Relaxed point defects in ZrO2 (Pca21)

Each is one defect in a periodic cell, named by the atoms that it adds and removes. Nearby atoms may have rearranged, and its site needn't be the most stable one. Unless it was free, the lattice is the bulk crystal's, which may come from another functional.

F in place of one O atom (FO63Zr32, charge -1), relaxed in HSE06:
96
Lattice="10.5737 0 0 5.2868 -10.1458 0 5.2868 0 -10.1966" pbc="T T T"
Zr 18.661 -6.245 -10.188
Zr 15.997 -3.889 -10.186
Zr 8.104 -1.185 -10.161
Zr 16.027 -8.952 -10.142
Zr 13.273 -1.314 -10.065
O 14.627 -4.931 -8.952
O 9.308 -4.773 -8.955
O 14.716 -10.019 -8.875
O 19.997 -9.939 -8.873
O 11.922 -5.245 -8.928
O 17.273 -5.233 -8.916
O 6.755 -0.079 -8.912
O 12.102 -0.024 -8.909
O 11.549 -2.547 -8.829
F 11.273 -7.881 -8.35
O 16.587 -7.879 -8.368
O 13.887 -7.303 -8.389
O 8.694 -7.202 -8.382
O 6.036 -2.832 -8.402
O 8.684 -2.195 -8.348
O 13.98 -2.205 -8.32
Zr 7.735 -3.875 -7.655
Zr 13.165 -9.013 -7.58
Zr 18.378 -8.889 -7.632
Zr 15.666 -6.221 -7.641
Zr 10.374 -6.004 -7.588
Zr 12.873 -3.872 -7.57
Zr 10.461 -1.337 -7.555
Zr 5.124 -1.177 -7.621
O 6.485 -5.249 -6.382
O 14.437 -4.877 -6.369
O 6.518 -0.179 -6.365
O 11.804 -0.174 -6.362
O 14.459 -9.976 -6.335
O 9.159 -9.934 -6.349
O 11.903 -5.44 -6.264
O 9.088 -4.907 -6.343
O 7.205 -7.952 -5.81
O 12.534 -8.008 -5.819
O 9.858 -7.267 -5.837
O 15.141 -7.295 -5.842
O 7.209 -2.875 -5.841
O 12.511 -2.824 -5.811
O 4.59 -2.163 -5.813
O 9.837 -2.141 -5.742
Zr 10.769 -3.901 -5.181
Zr 16.03 -8.984 -5.081
Zr 10.754 -8.929 -5.088
Zr 8.084 -6.285 -5.073
Zr 13.408 -6.272 -5.073
Zr 5.422 -3.889 -5.115
Zr 8.078 -1.192 -5.064
Zr 13.4 -1.145 -5.081
O 9.37 -9.952 -3.793
O 14.646 -9.972 -3.787
O 6.692 -5.274 -3.843
O 12.017 -5.238 -3.783
O 9.357 -4.916 -3.842
O 14.649 -4.908 -3.819
O 6.715 -0.177 -3.788
O 12.015 -0.165 -3.806
O 6.001 -7.955 -3.268
O 11.292 -7.929 -3.287
O 8.636 -7.279 -3.264
O 13.937 -7.303 -3.255
O 5.989 -2.876 -3.329
O 11.296 -2.849 -3.272
O 3.36 -2.198 -3.303
O 8.635 -2.212 -3.293
Zr 10.415 -6.239 -2.552
Zr 7.768 -3.917 -2.615
Zr 7.761 -8.959 -2.518
Zr 13.038 -8.978 -2.501
Zr 5.103 -6.276 -2.547
Zr 13.03 -3.86 -2.541
Zr 5.12 -1.196 -2.547
Zr 10.37 -1.227 -2.531
O 6.501 -5.272 -1.291
O 11.763 -5.235 -1.254
O 3.841 -4.921 -1.289
O 9.127 -4.898 -1.294
O 1.174 -0.199 -1.27
O 9.099 -9.975 -1.235
O 14.38 -9.992 -1.221
O 6.433 -0.172 -1.235
O 7.202 -2.875 -0.912
O 4.511 -2.233 -0.802
O 7.169 -7.957 -0.698
O 12.483 -7.916 -0.735
O 4.561 -7.293 -0.721
O 9.83 -7.28 -0.737
O 1.91 -2.857 -0.72
O 9.817 -2.213 -0.705
Zr 5.387 -9.031 -0.068
Zr 5.47 -3.872 -0.081
Zr 8.094 -6.259 -0.009

F in place of one O atom (FO63Zr32, atomic moments summing to 0.7 μB), relaxed in HSE06:
96
Lattice="10.5737 0 0 5.2868 -10.1458 0 5.2868 0 -10.1966" pbc="T T T"
Zr 13.366 -6.263 -10.192
Zr 10.739 -3.91 -10.191
Zr 16.022 -3.896 -10.195
Zr 8.101 -1.203 -10.159
Zr 13.382 -1.216 -10.186
O 14.689 -9.983 -8.897
O 19.981 -9.996 -8.927
O 11.981 -5.255 -8.925
O 17.274 -5.276 -8.92
O 14.645 -4.914 -8.913
O 9.299 -4.849 -8.915
O 12.036 -0.177 -8.918
O 6.742 -0.09 -8.921
O 8.688 -7.361 -8.494
F 11.262 -7.919 -8.375
O 16.572 -7.943 -8.401
O 13.893 -7.29 -8.381
O 6.022 -2.858 -8.405
O 11.291 -2.879 -8.39
O 13.946 -2.22 -8.39
O 8.643 -2.178 -8.343
Zr 13.144 -9.001 -7.601
Zr 18.339 -8.956 -7.646
Zr 15.698 -6.263 -7.642
Zr 7.754 -3.909 -7.64
Zr 13.046 -3.908 -7.648
Zr 5.134 -1.196 -7.638
Zr 10.437 -1.21 -7.621
Zr 10.253 -6.149 -7.529
O 9.152 -9.953 -6.37
O 14.443 -9.963 -6.355
O 6.489 -5.227 -6.376
O 14.434 -4.89 -6.367
O 6.512 -0.17 -6.379
O 11.794 -0.167 -6.365
O 11.816 -5.235 -6.342
O 9.205 -4.718 -6.269
O 7.195 -7.928 -5.865
O 12.483 -7.939 -5.874
O 12.507 -2.842 -5.858
O 9.85 -7.266 -5.816
O 15.13 -7.284 -5.848
O 7.2 -2.854 -5.831
O 4.575 -2.188 -5.838
O 9.894 -2.143 -5.787
Zr 10.746 -8.968 -5.09
Zr 16.048 -8.95 -5.086
Zr 13.375 -6.253 -5.107
Zr 8.112 -6.236 -5.121
Zr 5.449 -3.879 -5.088
Zr 10.771 -3.87 -5.07
Zr 8.105 -1.207 -5.084
Zr 13.389 -1.178 -5.095
O 9.376 -9.971 -3.806
O 14.658 -9.969 -3.814
O 6.712 -5.244 -3.828
O 12.02 -5.249 -3.803
O 9.377 -4.897 -3.785
O 14.648 -4.897 -3.821
O 6.725 -0.175 -3.825
O 12.025 -0.169 -3.816
O 6.013 -7.95 -3.283
O 11.3 -7.939 -3.306
O 8.646 -7.284 -3.281
O 13.939 -7.285 -3.307
O 6.007 -2.869 -3.28
O 11.313 -2.866 -3.267
O 3.368 -2.211 -3.292
O 8.648 -2.211 -3.281
Zr 13.048 -8.956 -2.559
Zr 5.123 -6.262 -2.563
Zr 10.407 -1.2 -2.564
Zr 7.779 -8.951 -2.534
Zr 10.402 -6.266 -2.539
Zr 7.766 -3.907 -2.549
Zr 13.063 -3.89 -2.531
Zr 5.119 -1.198 -2.533
O 14.425 -9.975 -1.271
O 6.495 -5.263 -1.278
O 11.774 -5.248 -1.268
O 3.858 -4.919 -1.27
O 9.132 -4.901 -1.254
O 1.194 -0.2 -1.279
O 6.495 -0.186 -1.271
O 9.126 -9.983 -1.25
O 12.478 -7.943 -0.771
O 4.568 -7.301 -0.771
O 7.181 -7.961 -0.703
O 9.835 -7.294 -0.74
O 1.933 -2.878 -0.721
O 7.207 -2.882 -0.738
O 4.562 -2.216 -0.728
O 9.855 -2.211 -0.748
Zr 5.408 -9.018 -0.081
Zr 10.74 -8.97 0
Zr 13.378 -6.281 -0.004

Mo in place of one Zr atom (MoO64Zr31, charge -2, atomic moments summing to 1.9 μB), loosely relaxed in r2SCAN:
96
Lattice="10.5737 0 0 5.2868 -10.1458 0 5.2868 0 -10.1966" pbc="T T T"
Zr 18.719 -6.305 -10.192
Mo 11.106 -8.877 -9.936
O 14.637 -9.983 -8.971
O 19.948 -9.945 -8.966
O 11.983 -5.284 -8.904
O 17.284 -5.286 -8.923
O 9.346 -4.86 -8.913
O 14.633 -4.866 -8.915
O 6.675 -0.359 -8.857
O 11.995 -0.191 -8.94
O 16.557 -7.978 -8.363
O 13.925 -7.233 -8.388
O 11.29 -2.891 -8.377
O 8.644 -2.207 -8.383
O 13.913 -2.188 -8.352
O 8.603 -7.216 -8.32
O 5.969 -2.934 -8.343
O 11.166 -7.982 -8.062
Zr 18.376 -8.972 -7.699
Zr 12.993 -8.948 -7.706
Zr 15.697 -6.262 -7.664
Zr 7.749 -3.888 -7.661
Zr 5.1 -1.177 -7.675
Zr 10.402 -1.181 -7.683
Zr 10.38 -6.207 -7.601
Zr 13.053 -3.897 -7.644
O 9.159 -9.952 -6.392
O 14.454 -9.974 -6.427
O 6.493 -5.271 -6.36
O 9.13 -4.871 -6.35
O 14.434 -4.885 -6.359
O 6.507 -0.199 -6.355
O 11.818 -0.209 -6.408
O 11.79 -5.245 -6.342
O 9.877 -2.192 -5.852
O 7.245 -7.976 -5.842
O 15.156 -7.266 -5.842
O 7.223 -2.888 -5.82
O 12.513 -2.886 -5.814
O 4.576 -2.196 -5.804
O 12.541 -7.964 -5.74
O 9.867 -7.219 -5.742
Zr 16.024 -8.98 -5.171
Zr 10.755 -8.944 -5.123
Zr 8.075 -6.269 -5.089
Zr 13.405 -6.263 -5.071
Zr 5.45 -3.899 -5.083
Zr 10.733 -3.866 -5.07
Zr 8.101 -1.17 -5.134
Zr 13.388 -1.184 -5.122
O 9.351 -9.957 -3.854
O 14.647 -9.946 -3.878
O 11.981 -0.205 -3.854
O 12.015 -5.257 -3.809
O 6.741 -5.244 -3.804
O 9.371 -4.89 -3.812
O 14.674 -4.907 -3.792
O 6.712 -0.2 -3.823
O 5.989 -7.949 -3.376
O 11.262 -7.968 -3.255
O 8.637 -7.258 -3.271
O 5.994 -2.87 -3.273
O 11.281 -2.884 -3.253
O 3.342 -2.189 -3.279
O 8.659 -2.211 -3.334
O 13.926 -7.256 -3.227
Zr 7.731 -8.961 -2.596
Zr 13.055 -8.983 -2.557
Zr 10.414 -6.26 -2.556
Zr 7.777 -3.867 -2.554
Zr 5.116 -1.169 -2.571
Zr 5.156 -6.333 -2.466
Zr 13.064 -3.894 -2.536
Zr 10.4 -1.143 -2.526
O 14.287 -10.122 -1.408
O 9.127 -9.93 -1.307
O 11.8 -5.27 -1.275
O 6.504 -5.201 -1.263
O 3.862 -4.895 -1.255
O 9.149 -4.878 -1.274
O 1.229 -0.17 -1.286
O 6.432 -0.174 -1.274
O 7.233 -7.827 -0.91
O 12.524 -7.981 -0.708
O 4.64 -7.262 -0.658
O 9.887 -7.236 -0.711
O 1.94 -2.891 -0.717
O 7.214 -2.858 -0.734
O 4.559 -2.187 -0.746
O 9.874 -2.22 -0.72
Zr 10.717 -8.953 -0.017
Zr 8.093 -6.243 -0.01
Zr 5.438 -3.872 -0.008
Zr 10.75 -3.9 -0.004
Zr 8.103 -1.16 -0.018
Zr 2.785 -1.146 -0.032

Mo in place of one Zr atom (MoO64Zr31, charge -4), loosely relaxed in r2SCAN:
96
Lattice="10.5737 0 0 5.2868 -10.1458 0 5.2868 0 -10.1966" pbc="T T T"
Zr 13.232 -6.473 -10.042
Mo 11.341 -8.737 -9.899
O 14.674 -9.992 -8.973
O 19.922 -9.95 -8.964
O 11.991 -0.188 -8.965
O 17.278 -5.269 -8.92
O 11.957 -5.242 -8.86
O 9.331 -4.854 -8.934
O 14.625 -4.879 -8.9
O 6.67 -0.337 -8.861
O 16.544 -7.973 -8.365
O 11.296 -2.883 -8.372
O 8.64 -2.199 -8.385
O 13.918 -2.195 -8.354
O 8.595 -7.2 -8.32
O 5.968 -2.92 -8.345
O 13.907 -7.17 -8.156
O 11.085 -8.11 -7.834
Zr 18.391 -8.978 -7.734
Zr 12.983 -8.938 -7.687
Zr 7.758 -3.87 -7.672
Zr 13.074 -3.914 -7.652
Zr 5.099 -1.153 -7.693
Zr 10.404 -1.192 -7.698
Zr 10.403 -6.244 -7.629
Zr 15.716 -6.238 -7.649
O 9.171 -9.954 -6.405
O 14.475 -9.992 -6.436
O 9.156 -4.88 -6.379
O 11.844 -0.227 -6.449
O 6.513 -5.271 -6.346
O 11.822 -5.285 -6.33
O 14.462 -4.862 -6.337
O 6.529 -0.23 -6.348
O 7.271 -7.989 -5.873
O 15.194 -7.246 -5.81
O 7.242 -2.904 -5.814
O 12.521 -2.907 -5.818
O 4.592 -2.204 -5.813
O 9.887 -2.209 -5.848
O 9.888 -7.192 -5.714
O 12.592 -8.002 -5.624
Zr 16.029 -8.993 -5.22
Zr 13.404 -1.201 -5.156
Zr 10.77 -8.93 -5.146
Zr 8.09 -6.272 -5.1
Zr 5.463 -3.906 -5.056
Zr 10.747 -3.899 -5.081
Zr 8.108 -1.183 -5.132
Zr 13.442 -6.256 -5.044
O 9.361 -9.976 -3.896
O 14.652 -9.955 -3.897
O 11.973 -0.235 -3.912
O 12.028 -5.261 -3.79
O 6.78 -5.246 -3.782
O 9.383 -4.906 -3.825
O 14.708 -4.93 -3.778
O 6.714 -0.202 -3.829
O 5.982 -7.964 -3.484
O 8.655 -7.288 -3.325
O 5.989 -2.866 -3.27
O 11.265 -2.891 -3.27
O 3.339 -2.198 -3.307
O 8.639 -2.224 -3.326
O 11.239 -7.978 -3.214
O 13.944 -7.255 -3.187
Zr 7.715 -8.992 -2.677
Zr 13.044 -8.972 -2.576
Zr 5.113 -1.167 -2.582
Zr 10.366 -6.261 -2.52
Zr 7.791 -3.891 -2.502
Zr 13.054 -3.878 -2.517
Zr 10.396 -1.145 -2.541
Zr 5.217 -6.403 -2.407
O 14.28 -10.114 -1.431
O 9.138 -9.876 -1.358
O 1.205 -0.152 -1.353
O 11.791 -5.286 -1.261
O 3.844 -4.871 -1.259
O 9.164 -4.87 -1.286
O 6.436 -0.174 -1.291
O 7.073 -7.702 -1.217
O 6.458 -5.153 -1.228
O 4.541 -2.155 -0.767
O 12.507 -7.978 -0.703
O 9.811 -7.259 -0.658
O 1.901 -2.859 -0.743
O 7.204 -2.83 -0.724
O 9.863 -2.211 -0.723
O 4.596 -7.233 -0.646
Zr 10.714 -8.961 -0.037
Zr 13.426 -6.283 -0.01
Zr 10.718 -3.915 -0.011
Zr 5.411 -3.836 -0.009
Zr 8.116 -1.139 -0.025
Zr 2.742 -1.028 -0.044

Mo in place of one Zr atom (MoO64Zr31, charge -3, atomic moments summing to 1 μB), loosely relaxed in r2SCAN:
96
Lattice="10.5737 0 0 5.2868 -10.1458 0 5.2868 0 -10.1966" pbc="T T T"
Zr 13.22 -6.439 -10.063
Mo 11.222 -8.661 -9.902
O 14.64 -9.97 -8.973
O 19.947 -9.912 -8.98
O 11.991 -0.181 -8.958
O 17.278 -5.266 -8.92
O 11.968 -5.212 -8.853
O 9.336 -4.856 -8.932
O 14.626 -4.872 -8.897
O 6.689 -0.259 -8.901
O 16.545 -7.969 -8.367
O 5.984 -2.897 -8.362
O 11.298 -2.865 -8.373
O 8.636 -2.191 -8.395
O 13.926 -2.167 -8.351
O 8.606 -7.204 -8.332
O 13.891 -7.174 -8.189
O 11.111 -8.122 -7.854
Zr 13.013 -8.951 -7.665
Zr 18.391 -8.97 -7.725
Zr 7.76 -3.878 -7.668
Zr 10.407 -1.18 -7.694
Zr 5.119 -1.133 -7.711
Zr 10.416 -6.245 -7.633
Zr 15.708 -6.241 -7.648
Zr 13.077 -3.887 -7.639
O 9.176 -9.954 -6.408
O 14.475 -9.985 -6.426
O 6.511 -5.268 -6.354
O 9.159 -4.886 -6.38
O 6.54 -0.241 -6.358
O 11.841 -0.222 -6.437
O 11.82 -5.275 -6.333
O 14.459 -4.865 -6.339
O 7.266 -7.986 -5.867
O 9.887 -2.209 -5.857
O 15.185 -7.254 -5.819
O 7.247 -2.908 -5.814
O 12.522 -2.902 -5.806
O 4.597 -2.198 -5.824
O 12.588 -8.011 -5.653
O 9.886 -7.207 -5.727
Zr 16.034 -8.991 -5.199
Zr 13.411 -1.199 -5.152
Zr 10.768 -8.939 -5.145
Zr 8.093 -6.273 -5.1
Zr 13.425 -6.259 -5.061
Zr 5.461 -3.898 -5.069
Zr 10.744 -3.895 -5.078
Zr 8.117 -1.191 -5.119
O 9.366 -9.977 -3.883
O 14.657 -9.959 -3.886
O 11.979 -0.237 -3.89
O 6.766 -5.252 -3.788
O 12.02 -5.266 -3.796
O 9.378 -4.907 -3.821
O 14.695 -4.924 -3.788
O 6.717 -0.206 -3.829
O 5.98 -7.962 -3.456
O 8.644 -7.285 -3.313
O 5.997 -2.871 -3.271
O 11.269 -2.89 -3.257
O 3.347 -2.204 -3.3
O 8.656 -2.227 -3.318
O 11.24 -7.982 -3.227
O 13.931 -7.254 -3.212
Zr 7.723 -8.998 -2.666
Zr 13.048 -8.971 -2.571
Zr 5.12 -1.175 -2.581
Zr 5.191 -6.369 -2.452
Zr 10.363 -6.272 -2.519
Zr 7.79 -3.897 -2.508
Zr 13.055 -3.894 -2.538
Zr 10.405 -1.142 -2.52
O 14.285 -10.113 -1.421
O 9.113 -9.923 -1.326
O 11.781 -5.282 -1.263
O 3.84 -4.878 -1.263
O 9.141 -4.89 -1.271
O 6.432 -0.176 -1.288
O 1.235 -0.138 -1.303
O 7.099 -7.759 -1.156
O 6.458 -5.181 -1.228
O 4.548 -2.171 -0.754
O 12.496 -7.969 -0.712
O 4.585 -7.253 -0.682
O 9.798 -7.274 -0.664
O 1.919 -2.878 -0.733
O 7.21 -2.836 -0.726
O 9.871 -2.212 -0.717
Zr 2.761 -1.13 -0.053
Zr 10.715 -8.96 -0.032
Zr 13.415 -6.28 -0.013
Zr 5.426 -3.853 -0.003
Zr 10.707 -3.924 -0.008
Zr 8.114 -1.14 -0.021

Mo in place of one Zr atom (MoO64Zr31, charge -1, atomic moments summing to 2.8 μB), loosely relaxed in r2SCAN:
96
Lattice="10.5737 0 0 5.2868 -10.1458 0 5.2868 0 -10.1966" pbc="T T T"
Mo 10.912 -8.881 -10.02
O 19.931 -9.944 -8.955
O 14.636 -9.957 -8.933
O 11.993 -5.265 -8.912
O 17.286 -5.268 -8.919
O 9.352 -4.863 -8.915
O 14.64 -4.877 -8.916
O 6.723 -0.196 -8.893
O 11.992 -0.188 -8.931
O 16.565 -7.961 -8.369
O 13.92 -7.26 -8.378
O 5.993 -2.883 -8.374
O 11.288 -2.882 -8.383
O 8.633 -2.183 -8.374
O 13.922 -2.179 -8.354
O 8.625 -7.229 -8.336
O 11.259 -7.951 -8.203
Zr 18.36 -8.966 -7.685
Zr 15.704 -6.256 -7.657
Zr 7.758 -3.885 -7.658
Zr 5.119 -1.163 -7.681
Zr 10.411 -1.184 -7.672
Zr 13.069 -8.953 -7.628
Zr 10.393 -6.217 -7.622
Zr 13.056 -3.885 -7.645
O 9.157 -9.951 -6.385
O 14.448 -9.963 -6.387
O 6.495 -5.262 -6.367
O 11.789 -5.248 -6.354
O 9.135 -4.879 -6.359
O 14.433 -4.884 -6.365
O 6.511 -0.195 -6.366
O 11.805 -0.195 -6.391
O 7.237 -7.964 -5.833
O 12.536 -7.972 -5.774
O 15.155 -7.267 -5.837
O 9.875 -7.242 -5.776
O 7.222 -2.889 -5.823
O 12.511 -2.882 -5.819
O 4.582 -2.185 -5.825
O 9.872 -2.192 -5.848
Zr 10.743 -8.958 -5.107
Zr 16.033 -8.97 -5.128
Zr 8.085 -6.268 -5.089
Zr 13.392 -6.256 -5.087
Zr 5.447 -3.888 -5.096
Zr 10.732 -3.871 -5.077
Zr 8.098 -1.188 -5.11
Zr 13.386 -1.182 -5.114
O 14.65 -9.954 -3.856
O 9.35 -9.958 -3.833
O 6.723 -5.252 -3.817
O 12.008 -5.26 -3.818
O 9.365 -4.899 -3.818
O 14.654 -4.898 -3.81
O 6.712 -0.201 -3.821
O 11.994 -0.19 -3.843
O 6 -7.95 -3.314
O 11.265 -7.968 -3.266
O 8.626 -7.263 -3.252
O 13.922 -7.263 -3.263
O 5.991 -2.881 -3.274
O 11.28 -2.886 -3.259
O 3.347 -2.194 -3.282
O 8.651 -2.22 -3.324
Zr 7.737 -8.975 -2.551
Zr 13.059 -8.981 -2.552
Zr 10.416 -6.267 -2.556
Zr 7.774 -3.883 -2.561
Zr 5.118 -1.179 -2.562
Zr 5.126 -6.298 -2.512
Zr 13.055 -3.892 -2.547
Zr 10.402 -1.154 -2.527
O 14.308 -10.1 -1.377
O 9.137 -9.952 -1.281
O 11.8 -5.273 -1.276
O 6.511 -5.25 -1.269
O 3.865 -4.892 -1.265
O 9.153 -4.88 -1.276
O 1.231 -0.213 -1.292
O 6.445 -0.182 -1.272
O 12.51 -7.974 -0.715
O 7.252 -7.926 -0.74
O 4.588 -7.269 -0.71
O 9.877 -7.244 -0.716
O 1.945 -2.901 -0.716
O 7.214 -2.879 -0.74
O 4.564 -2.194 -0.733
O 9.867 -2.22 -0.72
Zr 10.724 -8.957 -0.013
Zr 13.411 -6.293 -0.002
Zr 8.096 -6.234 -0.012
Zr 5.446 -3.886 -0.014
Zr 10.746 -3.899 -0.011
Zr 2.788 -1.174 -0.026
Zr 8.092 -1.174 -0.017

Mo in place of one Zr atom (MoO128Zr63, charge +2), relaxed in r2SCAN:
192
Lattice="0 10.1458 10.1966 0 10.1458 -10.1966 -10.5737 10.1458 0" pbc="T T T"
O -1.065 10.397 -9.006
O -3.865 15.033 -8.904
O -6.505 15.397 -8.906
O -9.134 20.125 -8.94
O -1.943 13.038 -8.355
O -7.213 18.094 -8.367
Zr -0.127 8.944 -7.646
Zr -2.821 11.365 -7.61
Zr -5.461 14.031 -7.629
Zr -8.088 16.382 -7.645
O -1.424 10.321 -6.414
O -4.071 15.031 -6.358
O -6.716 15.401 -6.356
O -9.345 20.105 -6.38
O -0.726 13 -5.854
O -8.677 22.508 -5.902
O -0.702 7.957 -5.837
O -3.372 12.337 -5.818
O -6.007 13.021 -5.81
O -8.642 17.41 -5.831
O -3.35 17.407 -5.814
O -5.99 18.096 -5.814
Zr -2.485 8.963 -5.107
Zr -5.14 11.318 -5.084
Zr -7.771 14.027 -5.1
Zr -2.483 14.034 -5.095
Zr -10.409 16.413 -5.11
Zr -5.126 16.397 -5.086
Zr -7.761 19.098 -5.095
Zr -10.41 21.465 -5.104
O -1.211 5.269 -3.82
O -3.866 9.948 -3.814
O -6.514 10.335 -3.798
O -1.22 10.321 -3.836
O -9.158 15.023 -3.816
O -3.862 15.019 -3.808
O -6.508 15.389 -3.81
O -1.221 15.396 -3.818
O -9.145 20.096 -3.823
O -3.859 20.1 -3.812
O -6.499 20.464 -3.812
O -9.147 25.168 -3.82
O -1.933 7.936 -3.287
O -4.587 12.327 -3.264
O -7.24 13.022 -3.252
O -1.932 13.012 -3.283
O -9.857 17.394 -3.269
O -4.573 17.399 -3.264
O -7.215 18.084 -3.271
O -1.936 18.103 -3.257
O -9.854 22.479 -3.298
O -7.214 23.151 -3.287
Zr -0.134 3.919 -2.619
Zr -0.166 8.948 -2.557
Zr -2.796 6.245 -2.529
Zr -5.451 8.947 -2.548
Zr -8.081 11.338 -2.538
Zr -2.809 11.321 -2.547
Zr -5.448 14.027 -2.542
Zr -0.162 14.018 -2.55
Zr -8.083 16.4 -2.543
Zr -2.808 16.387 -2.546
Zr -5.441 19.101 -2.544
Zr -8.088 21.46 -2.545
O -1.416 5.106 -1.258
O -4.084 9.948 -1.26
O -6.764 10.29 -1.256
O -1.43 10.306 -1.271
O -9.361 14.954 -1.252
O -4.076 15.025 -1.258
O -6.713 15.391 -1.258
O -1.43 15.394 -1.264
O -9.359 20.08 -1.26
O -4.05 20.103 -1.264
O -6.707 20.467 -1.259
O -9.359 25.18 -1.269
O -0.725 7.896 -0.752
O -8.666 27.6 -0.766
O -3.336 7.232 -0.707
O -5.986 7.941 -0.714
O -3.365 12.335 -0.724
O -6.049 12.983 -0.738
O -0.713 13.012 -0.725
O -8.633 17.371 -0.711
O -3.351 17.41 -0.722
O -5.995 18.091 -0.724
O -0.72 18.094 -0.732
O -8.642 22.474 -0.73
O -3.314 22.488 -0.721
O -5.987 23.16 -0.72
O -0.619 2.631 -0.631
O -8.683 12.24 -0.603
Zr -5.133 6.248 0.005
Zr -7.739 8.92 0.036
Zr -2.479 8.947 0.005
Mo -10.391 11.309 0.001
Zr -5.121 11.318 0.008
Zr -7.756 14.035 0.021
Zr -2.482 14.026 0.009
Zr -10.405 16.381 0.007
Zr -5.126 16.398 0.006
Zr -7.762 19.091 0.008
Zr -2.48 19.091 -0.01
Zr -10.409 21.464 0.005
Zr -5.115 21.466 0.008
Zr -7.77 24.163 0.002
Zr -10.414 26.534 -0.01
Zr -2.551 3.897 0.055
O -1.215 5.242 1.284
O -3.846 9.953 1.288
O -6.482 10.32 1.296
O -1.206 10.316 1.283
O -9.153 15.002 1.297
O -3.855 15.038 1.292
O -6.507 15.382 1.28
O -1.214 15.417 1.286
O -9.132 20.097 1.299
O -3.796 20.136 1.291
O -6.477 20.463 1.289
O -9.149 25.175 1.277
O -9.919 12.28 1.672
O -4.573 7.257 1.832
O -1.924 7.949 1.832
O -4.576 12.337 1.822
O -7.237 13.019 1.835
O -1.929 13.027 1.834
O -9.865 17.398 1.819
O -4.561 17.421 1.817
O -7.21 18.086 1.83
O -1.919 18.153 1.825
O -9.863 22.475 1.834
O -4.575 22.5 1.819
O -7.224 23.166 1.836
O -9.844 27.561 1.806
Zr -8.06 11.31 2.543
Zr -2.797 16.416 2.548
Zr -0.168 3.889 2.557
Zr -2.802 6.27 2.566
Zr -5.425 8.954 2.564
Zr -0.152 8.956 2.562
Zr -2.796 11.327 2.552
Zr -5.439 14.03 2.563
Zr -0.16 14.029 2.552
Zr -8.094 16.399 2.557
Zr -5.439 19.1 2.565
Zr -8.089 21.469 2.564
O -1.418 5.242 3.823
O -4.064 9.962 3.839
O -6.712 10.331 3.834
O -1.421 10.336 3.839
O -9.367 15.03 3.832
O -4.065 15.038 3.836
O -6.714 15.398 3.834
O -1.428 15.404 3.832
O -4.078 20.112 3.84
O -6.719 20.467 3.843
O -9.353 25.177 3.83
O -9.361 20.099 3.866
O -0.716 7.949 4.382
O -3.35 12.339 4.38
O -6.001 13.017 4.374
O -0.701 13.032 4.4
O -8.643 17.407 4.372
O -3.355 17.416 4.366
O -5.996 18.097 4.385
O -8.642 22.472 4.393
Zr -2.482 8.966 5.099
Zr -5.122 11.328 5.109
Zr -7.771 14.026 5.092
Zr -2.484 14.035 5.1
Zr -10.413 16.397 5.098
Zr -5.122 16.4 5.11
Zr -7.773 19.097 5.113
Zr -10.413 21.476 5.118
O -1.219 10.325 6.395
O -3.848 15.025 6.394
O -6.501 15.392 6.381
O -9.141 20.086 6.451
O -4.558 12.335 6.93
O -9.865 17.402 6.915
O -4.564 17.394 6.942
O -7.207 18.08 6.918
O -1.9 13.024 6.954
O -9.85 22.483 6.951
Zr -0.189 8.928 7.643
Zr -2.803 11.332 7.643
Zr -5.452 14.026 7.649
Zr -8.092 16.388 7.636
O -4.085 15.022 8.946
O -6.725 15.397 8.935
O -1.393 10.367 8.965
O -9.492 20.207 9.018
